Relaxed structures from a DFT study of interstitial H in amorphous Ga-Zn oxide (Ga:Zn = 1:2)

They can include metastable forms and reference structures, such as a clean host or a free molecule. Learned potentials proposed many of the starting structures, and made any amorphous part.

A periodic cell (Ga24HO84Zn48, charge +1), relaxed in HSE06:
157
Lattice="12.67 0 0 0 12.67 0 0 0 12.67" pbc="T T T"
Zn 3.458 10.646 0.101
O 6.667 11.666 0.116
Ga 0.579 9.232 0.212
O 8.707 10.064 0.31
O 6.723 7.963 0.445
Zn 5.778 0.592 0.733
O 11.884 10.409 0.657
Zn 7.125 6.124 0.893
O 4.026 12.337 0.858
O 11.937 0.996 1.134
Zn 8.852 3.79 1.052
Zn 6.845 10.009 1.089
Ga 10.1 0.653 1.214
Zn 1.005 6.072 1.248
Ga 10.262 6.29 1.224
Zn 4.313 5.662 1.521
O 1.14 8.022 1.536
Zn 10.19 9.839 1.524
O 8.97 2.01 1.692
O 2.961 10.117 1.944
Zn 12.269 11.88 1.921
O 8.741 5.602 2.035
O 11.861 5.855 2.124
O 2.595 5.358 2.154
O 6.161 1.144 2.513
O 5.89 6.15 2.504
O 10.218 11.903 2.467
O 10.311 8.133 2.559
Zn 4.354 11.29 2.573
O 5.912 9.97 2.756
Ga 2.204 8.813 2.881
Ga 7.732 1.821 3.086
Zn 5.617 8.006 3.179
Zn 12.09 7.584 3.344
O 0.69 11.52 3.349
Zn 7.391 5.238 3.463
Zn 11.98 4.503 3.562
Ga 2.672 4.531 3.738
O 3.683 8.035 3.708
Zn 4.881 1.64 3.849
O 7.218 3.38 3.884
O 3.864 12.526 3.974
Zn 1.996 12.668 3.972
O 3.603 3.022 4.071
Zn 9.182 8.133 4.082
O 0.785 8.782 4.105
Ga 9.918 11.949 4.338
O 8.601 0.841 4.364
O 10.502 3.749 4.441
O 0.993 3.967 4.373
Zn 6.835 10.208 4.447
O 7.274 8.168 4.491
Ga 0.134 10.429 4.722
O 10.998 10.341 4.8
O 12.006 6.31 4.951
O 8.566 10.813 4.998
Zn 10.192 2.069 5.195
O 2.849 5.624 5.273
O 8.131 5.621 5.301
O 1.292 0.998 5.427
Zn 2.202 2.602 5.434
Ga 3.586 7.354 5.389
Zn 10.102 5.264 5.511
O 10.856 0.339 5.558
O 5.272 6.65 5.707
O 5.631 1.187 5.784
Zn 7.488 3.736 5.777
Zn 0.911 5.406 5.772
Zn 4.461 12.145 5.788
O 5.678 10.69 5.891
Ga 7.035 7.022 5.968
O 9.8 8.057 5.954
Zn 7.604 0.864 6.064
O 1.121 10.949 6.19
Ga 9.598 9.888 6.254
Zn 11.629 7.495 6.456
Zn 4.552 5.04 6.592
O 8.788 2.531 6.659
O 2.69 8.076 6.761
O 5.958 3.759 6.95
Ga 1.519 12.646 6.919
O 3.223 2.948 7.047
Ga 4.87 2.136 7.175
O 10.669 5.757 7.331
O 3.335 12.609 7.302
Zn 1.681 9.562 7.382
Ga 6.625 10.817 7.423
Zn 11.217 12.441 7.353
O 8.039 9.623 7.516
O 10.603 10.599 7.631
O 7.609 12.393 7.599
O 0.913 5.146 7.727
O 7.343 6.848 7.771
O 0.019 8.402 7.76
Zn 9.225 6.744 8.07
Zn 2.148 6.85 8.121
O 0.26 0.237 8.217
O 3.689 5.625 8.19
Ga 9.634 2.587 8.315
O 11.396 3.107 8.378
Ga 11.879 4.856 8.413
Zn 2.526 4.007 8.465
Ga 11.526 9.426 8.737
O 10.069 0.817 8.782
O 5.592 1.913 8.842
Zn 6.672 3.562 8.82
O 5.522 10.697 8.854
Zn 3.797 11.642 8.938
O 2.314 10.315 9.098
O 10.082 8.271 9.175
Ga 8.629 9.447 9.236
Ga 8.501 12.61 9.178
Zn 12.169 1.48 9.512
O 8.466 3.294 9.502
Ga 6.841 6.635 9.58
O 5.931 4.924 9.987
Ga 4.08 5.757 10.032
O 8.589 6.098 10.028
O 5.182 7.34 10.042
O 11.784 5.653 10.081
O 2.389 7.106 10.08
O 8.883 11.024 10.139
Zn 5.614 9.378 10.158
O 11.971 10.281 10.219
Zn 1.009 11.231 10.23
O 3.027 4.199 10.312
O 7.447 8.556 10.322
Ga 5.643 0.968 10.409
O 4.079 0.011 10.541
Zn 2.739 8.97 10.507
O 7.405 0.414 10.573
Zn 10.312 6.833 10.608
Zn 0.793 6.464 10.877
O 0.078 0.02 11.102
O 12.449 2.655 11.063
Zn 8.621 4.441 11.051
Zn 11.224 11.442 11.539
O 4.362 9.306 11.649
Zn 11.775 4.306 11.677
Zn 1.993 3.658 11.772
Zn 5.632 3.954 11.783
O 12.51 7.916 11.806
O 1.773 10.125 11.85
Ga 8.199 11.706 11.836
O 5.306 2.024 11.961
Zn 3.428 0.909 12.14
Zn 5.104 7.571 12.087
H 11.581 7.812 12.117
Zn 8.355 8.376 12.081
Ga 0.281 1.378 12.307
O 0.831 5.106 12.289
O 4.579 5.685 12.31
O 9.789 12.568 12.252
O 10.035 7.439 12.448
O 10.143 4.686 12.541
O 7.354 4.441 12.581
O 1.974 1.982 12.665

A periodic cell (Ga24HO84Zn48, charge +1), relaxed in r2SCAN:
157
Lattice="12.67 0 0 0 12.67 0 0 0 12.67" pbc="T T T"
O 2.042 1.875 0.004
Ga 0.51 9.111 0.053
Zn 3.441 10.56 0.125
O 6.689 7.694 0.249
O 8.537 10.009 0.152
O 11.81 10.299 0.539
O 7.386 12.332 0.603
Zn 5.886 0.844 0.69
O 4.352 12.198 0.695
Zn 7.029 5.854 0.869
Zn 8.951 3.778 1.045
H 6.603 8.292 1.003
Zn 10.195 9.329 1.029
O 11.944 0.909 1.111
Ga 10.061 0.637 1.16
Zn 1.022 6.094 1.212
Ga 10.282 6.303 1.265
O 1.205 8.041 1.461
Zn 7.259 10.691 1.47
O 9.034 2.045 1.725
Zn 4.335 5.7 1.693
Zn 12.104 11.721 1.888
O 8.735 5.564 2.006
O 3.031 10.192 1.992
O 11.913 5.829 2.145
O 2.589 5.441 2.218
O 6.116 1.257 2.536
O 10.35 8.013 2.545
Zn 4.476 11.355 2.516
O 10.158 11.961 2.453
O 5.966 6.215 2.562
O 6.058 9.988 2.701
Ga 2.217 8.846 2.834
Ga 7.738 1.871 3.068
O 0.646 11.431 3.261
Zn 12.13 7.521 3.369
Zn 5.666 7.987 3.398
Zn 7.486 5.288 3.499
Zn 11.98 4.503 3.597
O 3.724 8.107 3.721
Ga 2.668 4.582 3.784
Zn 4.872 1.706 3.883
O 7.238 3.431 3.892
Zn 1.987 12.557 3.853
O 3.867 12.561 3.898
Zn 9.249 8.128 4.054
O 0.81 8.736 4.083
O 3.65 3.113 4.159
Ga 9.905 11.989 4.302
O 8.585 0.887 4.361
O 1.005 3.981 4.418
O 10.502 3.771 4.494
O 7.351 8.217 4.531
Zn 6.872 10.228 4.471
O 10.947 10.328 4.744
Ga 0.088 10.378 4.667
O 11.994 6.298 5.004
O 8.538 10.924 5.052
Zn 10.184 2.076 5.195
O 1.294 0.94 5.292
O 8.163 5.646 5.334
O 2.884 5.699 5.294
Zn 2.189 2.552 5.399
Ga 3.611 7.443 5.417
O 10.851 0.346 5.553
Zn 10.103 5.271 5.594
O 5.36 6.807 5.719
Zn 4.431 12.148 5.727
O 5.612 1.182 5.774
Zn 7.518 3.748 5.778
Zn 0.918 5.43 5.795
O 5.625 10.662 5.841
O 9.792 8.069 5.919
Zn 7.592 0.852 6.04
Ga 7.175 7.086 6.068
Ga 9.593 9.9 6.21
O 1.022 10.921 6.159
Zn 4.63 5.131 6.478
Zn 11.557 7.474 6.511
O 8.774 2.529 6.676
O 2.726 8.134 6.803
Ga 1.466 12.634 6.826
O 5.941 3.798 6.909
Ga 4.876 2.18 7.145
O 3.147 2.79 7.074
O 3.272 12.508 7.221
O 10.646 5.757 7.422
Zn 1.65 9.587 7.359
Ga 6.58 10.781 7.382
Zn 11.182 12.461 7.354
O 8.002 9.574 7.452
O 10.575 10.602 7.618
O 7.55 12.367 7.561
O 0.913 5.145 7.733
O 0.023 8.371 7.756
O 7.464 6.727 7.853
O 3.648 5.586 8.04
Zn 2.083 6.851 8.063
O 0.243 0.262 8.157
Ga 9.661 2.607 8.315
O 11.445 3.079 8.393
Zn 2.499 3.962 8.396
Ga 11.896 4.846 8.467
Zn 9.309 6.547 8.516
Ga 11.541 9.445 8.704
O 10.017 0.825 8.767
O 5.672 1.947 8.792
Zn 6.734 3.615 8.776
O 5.466 10.67 8.805
Zn 3.757 11.617 8.861
O 2.306 10.273 9.083
Ga 8.469 12.576 9.119
Ga 8.627 9.443 9.174
O 10.119 8.297 9.271
O 8.555 3.526 9.437
Zn 12.278 1.509 9.506
Ga 6.819 6.65 9.614
Ga 4.067 5.722 9.834
O 5.888 4.91 9.954
O 2.464 7.054 10.004
O 5.132 7.307 10.005
O 11.807 5.642 10.122
Zn 5.499 9.36 10.117
O 8.934 11.02 10.079
O 7.336 8.645 10.205
O 12.041 10.271 10.189
Zn 1.075 11.25 10.211
Ga 5.607 0.97 10.332
O 3.012 4.202 10.251
O 8.513 6.317 10.349
O 4.052 0.002 10.453
O 7.331 0.296 10.536
Zn 2.658 8.924 10.49
Zn 0.952 6.335 10.892
Zn 10.902 7.309 10.894
O 0.149 0.044 11.026
O 12.553 2.667 11.086
Zn 8.764 4.56 11.084
Zn 11.289 11.461 11.457
Zn 2.044 3.536 11.725
Zn 5.649 3.933 11.723
Zn 11.836 4.319 11.696
O 12.608 7.772 11.658
O 4.322 9.21 11.658
O 1.771 10.128 11.844
Ga 8.302 11.76 11.786
O 5.279 2.027 11.883
Zn 8.276 8.245 11.851
Zn 4.858 7.425 12.022
Zn 3.451 0.765 12.13
O 9.917 12.605 12.132
Ga 0.309 1.334 12.329
O 0.94 5.01 12.323
O 7.418 4.268 12.527
O 4.744 5.587 12.514
O 10.223 4.756 12.576
O 9.95 7.587 12.601

A periodic cell (Ga24HO84Zn48, charge +1), relaxed in HSE06:
157
Lattice="12.67 0 0 0 12.67 0 0 0 12.67" pbc="T T T"
O 2.045 1.887 -0.001
Ga 0.516 9.108 0.053
Zn 3.45 10.546 0.12
O 8.556 10.01 0.162
O 6.698 7.691 0.252
O 11.822 10.293 0.552
O 7.351 12.306 0.581
Zn 5.872 0.833 0.698
O 4.325 12.202 0.702
Zn 7.029 5.849 0.872
Zn 8.947 3.772 1.03
H 6.607 8.278 1.008
Zn 10.21 9.314 1.029
O 11.956 0.917 1.107
Ga 10.08 0.651 1.172
Zn 1.02 6.08 1.228
Ga 10.277 6.29 1.263
O 1.21 8.029 1.448
Zn 7.268 10.677 1.467
O 9.035 2.043 1.728
Zn 4.337 5.674 1.689
Zn 12.113 11.728 1.896
O 8.732 5.557 1.999
O 3.053 10.148 1.98
O 11.903 5.825 2.147
O 2.592 5.413 2.218
O 6.119 1.288 2.528
Zn 4.458 11.339 2.515
O 10.178 11.985 2.464
O 5.962 6.211 2.559
O 10.334 8.007 2.554
O 6.067 9.982 2.705
Ga 2.213 8.829 2.826
Ga 7.741 1.872 3.071
O 0.672 11.429 3.251
Zn 12.109 7.519 3.378
Zn 5.654 7.987 3.388
Zn 7.49 5.284 3.495
Zn 11.975 4.49 3.594
O 3.711 8.088 3.722
Ga 2.655 4.559 3.781
Zn 4.865 1.687 3.88
O 7.253 3.432 3.893
O 3.863 12.547 3.9
Zn 1.98 12.588 3.856
O 3.626 3.087 4.137
Zn 9.233 8.145 4.066
O 0.801 8.741 4.06
Ga 9.915 11.99 4.306
O 8.573 0.88 4.363
O 0.996 3.975 4.419
O 10.502 3.776 4.503
O 7.332 8.207 4.539
Zn 6.868 10.217 4.485
Ga 0.107 10.386 4.659
O 10.972 10.348 4.756
O 11.995 6.301 5.011
O 8.559 10.894 5.021
Zn 10.163 2.08 5.195
O 1.292 0.943 5.305
O 2.881 5.678 5.284
O 8.162 5.651 5.333
Zn 2.186 2.553 5.412
Ga 3.6 7.42 5.41
O 10.841 0.356 5.551
Zn 10.109 5.283 5.594
O 5.344 6.793 5.725
Zn 4.428 12.148 5.73
O 5.606 1.186 5.778
Zn 7.517 3.755 5.777
Zn 0.915 5.422 5.792
O 9.804 8.089 5.917
O 5.635 10.675 5.852
Zn 7.585 0.858 6.047
Ga 7.152 7.073 6.06
O 1.044 10.92 6.148
Ga 9.604 9.912 6.214
Zn 4.619 5.115 6.479
Zn 11.56 7.483 6.515
O 8.769 2.534 6.682
O 2.697 8.11 6.781
Ga 1.468 12.628 6.829
O 5.942 3.793 6.909
Ga 4.878 2.18 7.149
O 3.158 2.801 7.075
O 3.269 12.512 7.223
O 10.649 5.766 7.426
Zn 1.649 9.58 7.357
Ga 6.585 10.786 7.39
Zn 11.179 12.475 7.353
O 8.012 9.596 7.461
O 10.573 10.616 7.621
O 7.553 12.368 7.565
O 0.909 5.144 7.732
O 7.458 6.751 7.844
O 0.007 8.399 7.759
O 3.654 5.58 8.046
O 0.242 0.277 8.146
Zn 2.102 6.841 8.071
Ga 9.657 2.61 8.318
O 11.434 3.091 8.399
Zn 2.499 3.965 8.403
Ga 11.892 4.852 8.465
Zn 9.305 6.578 8.498
Ga 11.531 9.464 8.709
O 10.007 0.832 8.767
O 5.668 1.942 8.792
Zn 6.73 3.604 8.779
O 5.465 10.665 8.8
Zn 3.759 11.617 8.862
O 2.306 10.275 9.08
Ga 8.466 12.581 9.122
Ga 8.626 9.454 9.178
O 10.117 8.313 9.276
O 8.55 3.512 9.439
Zn 12.277 1.51 9.507
Ga 6.825 6.643 9.605
Ga 4.076 5.716 9.834
O 5.893 4.91 9.95
O 2.474 7.05 10.009
O 5.144 7.297 10.002
O 11.811 5.643 10.118
Zn 5.516 9.354 10.11
O 8.916 11.028 10.086
O 7.347 8.642 10.208
O 12.023 10.292 10.189
Zn 1.069 11.234 10.227
Ga 5.609 0.973 10.334
O 3.021 4.203 10.256
O 8.516 6.312 10.327
O 4.055 0.014 10.447
O 7.333 0.306 10.533
Zn 2.664 8.927 10.485
Zn 0.949 6.348 10.894
Zn 10.904 7.309 10.892
O 0.159 0.049 11.037
O 12.551 2.667 11.088
Zn 8.758 4.563 11.076
Zn 11.303 11.474 11.484
O 12.61 7.795 11.636
O 4.327 9.207 11.642
Zn 2.045 3.554 11.734
Zn 5.652 3.933 11.725
Zn 11.841 4.324 11.688
O 1.773 10.12 11.845
Ga 8.304 11.773 11.788
O 5.281 2.025 11.882
Zn 8.28 8.261 11.862
Zn 4.88 7.425 12.01
Zn 3.459 0.78 12.127
O 9.913 12.608 12.154
Ga 0.318 1.343 12.327
O 0.938 5.023 12.322
O 7.419 4.269 12.521
O 4.748 5.588 12.515
O 10.225 4.747 12.574
O 9.952 7.575 12.603

A periodic cell (Ga24HO84Zn48, charge +1), relaxed in r2SCAN:
157
Lattice="12.67 0 0 0 12.67 0 0 0 12.67" pbc="T T T"
O 8.537 9.888 0.011
Ga 0.596 9.115 0.108
Zn 3.513 10.531 0.134
O 6.888 7.691 0.343
O 11.826 10.259 0.517
O 7.103 12.01 0.558
Zn 5.764 0.841 0.729
Zn 6.639 9.696 0.76
O 4.227 12.274 0.759
Zn 7.165 5.945 0.949
Zn 10.156 9.292 0.97
O 11.965 0.904 1.091
Zn 8.919 3.769 1.094
Ga 10.116 0.658 1.164
Zn 1.059 6.016 1.304
Ga 10.326 6.271 1.286
H 7.564 11.949 1.406
O 1.159 7.982 1.498
Zn 4.354 5.681 1.566
O 8.972 1.991 1.676
Zn 12.091 11.685 1.863
O 2.95 10.21 2.01
O 8.803 5.531 2.095
O 2.646 5.352 2.213
O 11.936 5.783 2.183
O 10.367 7.996 2.507
Zn 4.48 11.29 2.523
O 10.159 11.992 2.456
O 6.178 1.162 2.554
O 5.923 6.145 2.563
O 6.002 9.941 2.614
Ga 2.213 8.823 2.847
Ga 7.756 1.872 3.103
Zn 5.685 8.01 3.197
O 0.6 11.492 3.271
Zn 12.134 7.51 3.37
Zn 7.437 5.288 3.531
Zn 12.02 4.48 3.655
O 3.726 8.047 3.661
Ga 2.753 4.543 3.806
Zn 2.001 12.562 3.827
Zn 4.901 1.635 3.892
O 7.231 3.419 3.909
O 3.876 12.522 3.906
Zn 9.219 8.095 3.98
O 0.791 8.755 4.08
O 3.683 3.041 4.172
Zn 6.869 10.228 4.339
Ga 9.896 11.986 4.303
O 8.61 0.898 4.391
O 1.065 3.976 4.437
O 10.527 3.751 4.534
O 7.347 8.197 4.47
Ga 0.049 10.393 4.635
O 10.909 10.317 4.706
O 12.024 6.28 5.01
O 8.5 10.942 5.036
Zn 10.201 2.063 5.24
O 1.308 0.95 5.287
O 2.962 5.66 5.315
Zn 2.231 2.548 5.445
O 8.159 5.634 5.351
Ga 3.677 7.417 5.367
O 10.861 0.326 5.571
Zn 10.093 5.263 5.603
Zn 4.437 12.116 5.739
O 5.627 1.157 5.806
Zn 7.523 3.74 5.799
Zn 0.975 5.44 5.791
O 5.398 6.833 5.788
O 5.665 10.657 5.789
O 9.765 8.043 5.863
Zn 7.599 0.802 6.066
Ga 7.218 7.129 6.065
O 0.952 10.928 6.144
Ga 9.549 9.875 6.157
Zn 11.526 7.457 6.489
Zn 4.709 5.192 6.587
O 8.764 2.509 6.697
O 2.717 8.096 6.723
Ga 1.466 12.615 6.789
O 5.961 3.791 6.945
O 3.171 2.752 7.136
Ga 4.913 2.175 7.176
Zn 1.635 9.539 7.238
O 3.253 12.448 7.22
O 10.637 5.754 7.441
O 7.993 9.527 7.418
Ga 6.566 10.733 7.364
Zn 11.144 12.434 7.364
O 10.534 10.582 7.572
O 7.543 12.325 7.601
O 0.945 5.127 7.725
O 0.003 8.369 7.709
O 7.463 6.713 7.865
Zn 2.167 6.818 8.022
O 3.722 5.594 8.149
O 0.254 0.219 8.191
Ga 9.62 2.629 8.337
O 11.415 3.095 8.386
Zn 2.569 3.975 8.435
Ga 11.924 4.857 8.457
Zn 9.291 6.5 8.569
Ga 11.518 9.437 8.645
O 10.006 0.84 8.799
O 5.721 1.948 8.83
Zn 6.7 3.676 8.829
O 5.421 10.588 8.771
Zn 3.737 11.55 8.87
O 2.16 10.324 8.984
Ga 8.639 9.422 9.143
Ga 8.463 12.553 9.158
O 10.14 8.275 9.266
Zn 12.144 1.553 9.508
O 8.536 3.549 9.476
Ga 6.762 6.745 9.612
Zn 0.876 11.569 9.705
O 5.876 4.99 9.99
Ga 4.033 5.819 10.002
O 2.413 7.087 9.953
O 8.992 10.991 10.047
O 11.842 5.642 10.127
O 5.088 7.426 10.123
O 12.067 10.332 10.08
O 7.348 8.643 10.163
O 2.935 4.279 10.303
Zn 1.912 8.922 10.328
Zn 5.529 9.473 10.259
Ga 5.629 0.962 10.363
O 8.464 6.332 10.388
O 4.072 12.652 10.435
O 7.315 0.173 10.606
Zn 1.018 6.231 10.908
Zn 11.085 7.38 10.853
O 0.061 0.074 10.988
O 12.504 2.692 11.084
Zn 8.707 4.579 11.136
O 0.19 7.963 11.393
Zn 11.315 11.407 11.472
Zn 11.787 4.329 11.705
Zn 2.03 3.549 11.769
Zn 5.638 3.992 11.757
Zn 8.362 7.985 11.767
Ga 8.315 11.58 11.799
O 5.314 2.044 11.893
O 1.911 10.048 11.896
Zn 3.385 0.712 12.077
Zn 5.138 7.519 12.136
O 5.057 9.497 12.15
O 9.867 12.502 12.203
Ga 0.288 1.349 12.292
O 4.548 5.664 12.348
O 0.886 5.005 12.376
O 2.02 1.864 12.639
O 7.377 4.306 12.607
O 10.184 4.72 12.605
O 10.151 7.531 12.561

A periodic cell (Ga24HO84Zn48, charge +1), relaxed in HSE06:
157
Lattice="12.67 0 0 0 12.67 0 0 0 12.67" pbc="T T T"
O 8.538 9.891 0.011
Ga 0.601 9.112 0.11
Zn 3.521 10.511 0.135
O 6.896 7.683 0.34
O 11.834 10.252 0.528
O 7.116 12.01 0.56
Zn 5.768 0.827 0.733
Zn 6.641 9.687 0.761
O 4.227 12.267 0.756
Zn 7.159 5.938 0.954
Zn 10.159 9.283 0.969
O 11.969 0.912 1.083
Zn 8.921 3.765 1.075
Ga 10.123 0.666 1.169
Zn 1.056 6.008 1.308
Ga 10.321 6.266 1.284
H 7.576 11.947 1.402
O 1.167 7.974 1.488
Zn 4.354 5.658 1.586
O 8.982 1.996 1.687
Zn 12.096 11.698 1.869
O 2.967 10.18 2.006
O 8.802 5.524 2.086
O 2.641 5.323 2.211
O 11.929 5.781 2.181
O 6.18 1.187 2.549
O 10.351 7.99 2.513
Zn 4.469 11.282 2.523
O 10.174 12.011 2.464
O 5.928 6.14 2.567
O 6.007 9.932 2.619
Ga 2.211 8.81 2.841
Ga 7.76 1.871 3.105
Zn 5.678 8.005 3.204
O 0.624 11.487 3.257
Zn 12.117 7.507 3.373
Zn 7.449 5.276 3.527
Zn 12.011 4.469 3.648
O 3.713 8.026 3.66
Ga 2.731 4.518 3.8
Zn 1.993 12.591 3.83
Zn 4.897 1.624 3.891
O 7.24 3.413 3.913
O 3.873 12.514 3.908
Zn 9.211 8.109 3.996
O 0.783 8.758 4.059
O 3.66 3.021 4.157
Ga 9.905 11.987 4.305
O 8.599 0.89 4.393
O 1.051 3.964 4.438
Zn 6.868 10.22 4.353
O 10.525 3.757 4.541
O 7.335 8.19 4.485
Ga 0.066 10.4 4.623
O 10.931 10.337 4.715
O 12.023 6.281 5.013
O 8.52 10.921 5.014
Zn 10.179 2.068 5.237
O 1.306 0.952 5.301
O 2.952 5.639 5.302
O 8.156 5.636 5.352
Ga 3.66 7.394 5.359
Zn 2.23 2.547 5.459
O 10.855 0.337 5.567
Zn 10.098 5.274 5.603
Zn 4.438 12.118 5.741
O 5.62 1.163 5.813
Zn 7.518 3.743 5.8
Zn 0.966 5.426 5.787
O 5.376 6.816 5.786
O 5.677 10.67 5.801
O 9.787 8.064 5.862
Zn 7.592 0.806 6.074
Ga 7.189 7.109 6.056
O 0.977 10.926 6.127
Ga 9.561 9.886 6.163
Zn 11.536 7.463 6.492
Zn 4.686 5.17 6.575
O 8.76 2.514 6.701
O 2.69 8.076 6.7
Ga 1.468 12.607 6.79
O 5.957 3.788 6.946
O 3.179 2.762 7.142
Ga 4.915 2.175 7.183
Zn 1.635 9.537 7.238
O 3.251 12.452 7.22
O 10.639 5.762 7.444
O 8.007 9.553 7.428
Ga 6.572 10.738 7.374
Zn 11.14 12.447 7.358
O 10.542 10.594 7.572
O 7.543 12.33 7.61
O 0.935 5.126 7.725
O 12.665 8.389 7.717
O 7.455 6.737 7.856
Zn 2.174 6.816 8.028
O 3.719 5.591 8.144
O 0.255 0.223 8.183
Ga 9.615 2.631 8.338
O 11.403 3.104 8.392
Zn 2.561 3.981 8.441
Ga 11.917 4.862 8.457
Zn 9.286 6.533 8.549
Ga 11.511 9.451 8.65
O 9.997 0.846 8.8
O 5.718 1.945 8.832
Zn 6.695 3.67 8.832
O 5.421 10.582 8.771
Zn 3.741 11.551 8.87
O 2.156 10.332 8.981
Ga 8.638 9.431 9.148
Ga 8.46 12.558 9.165
O 10.139 8.29 9.272
Zn 12.132 1.555 9.512
O 8.531 3.54 9.475
Ga 6.767 6.741 9.604
Zn 0.86 11.578 9.689
O 5.877 4.992 9.985
Ga 4.04 5.817 9.987
O 2.421 7.094 9.952
O 11.847 5.645 10.123
O 5.097 7.414 10.121
O 12.063 10.34 10.081
O 8.981 10.997 10.05
O 7.353 8.638 10.156
O 2.945 4.287 10.307
Zn 1.893 8.932 10.324
Zn 5.539 9.46 10.254
Ga 5.63 0.963 10.367
O 8.466 6.334 10.37
O 4.072 12.668 10.427
O 7.316 0.177 10.609
Zn 1.017 6.244 10.9
Zn 11.086 7.379 10.855
O 0.068 0.082 10.993
O 12.49 2.689 11.088
Zn 8.704 4.585 11.126
O 0.189 7.971 11.39
Zn 11.339 11.413 11.495
Zn 11.795 4.335 11.701
Zn 2.041 3.567 11.782
Zn 5.639 3.993 11.761
Zn 8.36 7.987 11.766
Ga 8.324 11.584 11.804
O 5.317 2.039 11.895
O 1.913 10.038 11.903
Zn 3.398 0.719 12.082
Zn 5.153 7.508 12.129
O 5.066 9.489 12.145
O 9.87 12.501 12.216
Ga 0.293 1.358 12.289
O 0.89 5.017 12.367
O 4.57 5.655 12.375
O 2.022 1.872 12.627
O 7.382 4.306 12.597
O 10.188 4.721 12.599
O 10.149 7.525 12.563

A periodic cell (Ga24HO84Zn48, charge -1), relaxed in r2SCAN:
157
Lattice="12.67 0 0 0 12.67 0 0 0 12.67" pbc="T T T"
Ga 0.447 9.074 0.003
Zn 3.402 10.586 0.092
O 8.56 10.178 0.346
O 11.813 10.35 0.484
Zn 5.797 0.89 0.742
O 4.273 12.258 0.689
O 7.357 12.472 0.659
O 6.425 7.795 0.767
Zn 7.06 5.974 1.003
Zn 10.234 9.37 1.004
Ga 10.162 0.792 1.236
O 12.044 0.993 1.154
Zn 8.932 3.899 1.211
Zn 0.984 6.05 1.196
Ga 10.284 6.362 1.302
O 1.22 8.005 1.387
Zn 4.259 5.516 1.503
Zn 7.185 10.827 1.548
O 9.092 2.153 1.84
Zn 12.142 11.745 1.843
O 2.934 10.236 1.939
O 2.527 5.258 2.104
O 8.74 5.674 2.152
O 11.905 5.804 2.163
O 6.1 1.5 2.512
O 10.478 8.057 2.478
Zn 4.348 11.406 2.534
O 10.241 12.077 2.461
O 5.775 5.934 2.557
O 5.905 10.168 2.683
Zn 5.69 8.042 2.772
Ga 2.255 8.805 2.764
Ga 7.744 1.943 3.139
O 0.652 11.526 3.259
Zn 12.176 7.516 3.372
Zn 7.314 5.378 3.629
O 3.796 8.083 3.574
Zn 11.978 4.504 3.662
Ga 2.65 4.599 3.776
Zn 9.15 8.078 3.796
Zn 1.944 0.022 3.881
Zn 4.867 1.771 3.91
O 3.827 12.662 3.901
O 7.344 3.497 4.019
O 0.846 8.769 4.014
O 3.571 3.094 4.146
O 7.279 8.111 4.08
Ga 9.916 12.01 4.282
O 8.534 0.885 4.408
Zn 6.8 10.117 4.426
O 0.992 3.979 4.465
O 10.47 3.807 4.561
Ga 0.133 10.404 4.622
O 11.005 10.386 4.749
O 8.562 10.814 4.76
O 12.024 6.29 4.969
O 2.775 5.833 5.145
Zn 10.126 2.107 5.253
Ga 3.705 7.42 5.305
O 1.25 0.992 5.366
O 8.095 5.788 5.427
Zn 2.176 2.603 5.464
Zn 10.042 5.401 5.523
O 10.813 0.373 5.561
O 9.85 7.992 5.648
O 5.594 10.77 5.749
Zn 4.422 12.245 5.739
O 5.617 1.284 5.801
Zn 0.963 5.499 5.809
Zn 7.589 3.831 5.889
O 5.424 7.009 5.865
Ga 7.242 7.442 5.995
Ga 9.523 9.799 6.012
Zn 7.553 0.809 6.109
O 1.046 10.908 6.136
Zn 11.567 7.491 6.43
O 2.747 8.098 6.718
O 7.694 9.138 6.653
O 8.743 2.489 6.772
Ga 1.45 12.609 6.841
O 3.153 2.76 7.134
O 6.068 3.874 7.088
Ga 4.922 2.335 7.158
Zn 5.411 5.682 7.243
O 3.242 12.479 7.233
Zn 1.64 9.523 7.313
Ga 6.574 10.534 7.273
Zn 11.134 12.362 7.313
O 10.642 5.785 7.385
O 10.337 10.535 7.54
O 7.62 12.129 7.487
O 12.606 8.443 7.675
O 0.952 5.176 7.755
O 7.263 6.628 7.942
Zn 2.311 6.852 8.078
O 0.187 0.179 8.153
O 3.823 5.616 8.255
Ga 9.664 2.501 8.393
O 11.429 3.06 8.379
Zn 2.595 4.034 8.384
Ga 11.892 4.845 8.425
Zn 9.2 6.513 8.387
Ga 11.407 9.441 8.627
H 7.784 10.184 8.635
O 5.37 10.416 8.647
O 10.005 0.698 8.763
O 5.737 1.872 8.77
Zn 3.777 11.52 8.808
Zn 6.824 3.504 8.928
O 2.282 10.227 9.048
Ga 8.521 12.309 9.083
O 10.029 8.27 9.254
Zn 12.269 1.469 9.482
O 8.603 3.312 9.637
Ga 8.648 9.433 9.634
Ga 6.893 6.584 9.808
O 5.99 4.853 10.059
O 11.735 5.614 10.093
O 2.416 7.046 10.063
Zn 5.54 9.282 10.097
O 11.981 10.289 10.075
Ga 4.054 5.694 10.164
O 5.189 7.263 10.153
Zn 1.022 11.198 10.153
Ga 5.652 0.895 10.302
O 3.024 4.117 10.263
O 8.672 6.18 10.272
O 9.236 11.045 10.394
O 4.107 12.583 10.411
O 7.324 0.08 10.463
Zn 2.692 8.921 10.477
O 7.355 8.538 10.586
Zn 0.786 6.439 10.844
Zn 10.596 7.167 10.919
O 0.132 0.016 11.008
O 12.48 2.644 11.067
Zn 8.784 4.491 11.178
Zn 11.187 11.494 11.359
O 4.315 9.277 11.626
Zn 1.984 3.571 11.719
Zn 11.79 4.314 11.673
O 12.34 7.743 11.713
O 5.327 2 11.825
Zn 5.704 3.907 11.788
O 1.719 10.075 11.798
Ga 8.361 11.92 11.915
Zn 3.445 0.764 12.02
O 9.961 0.13 12.21
Zn 4.971 7.547 12.174
Ga 0.307 1.325 12.291
O 0.88 5.048 12.25
O 4.5 5.597 12.267
Zn 7.945 8.406 12.433
O 2.047 1.87 12.585
O 7.406 4.375 12.646
O 10.218 4.782 12.645
O 9.725 7.603 12.657
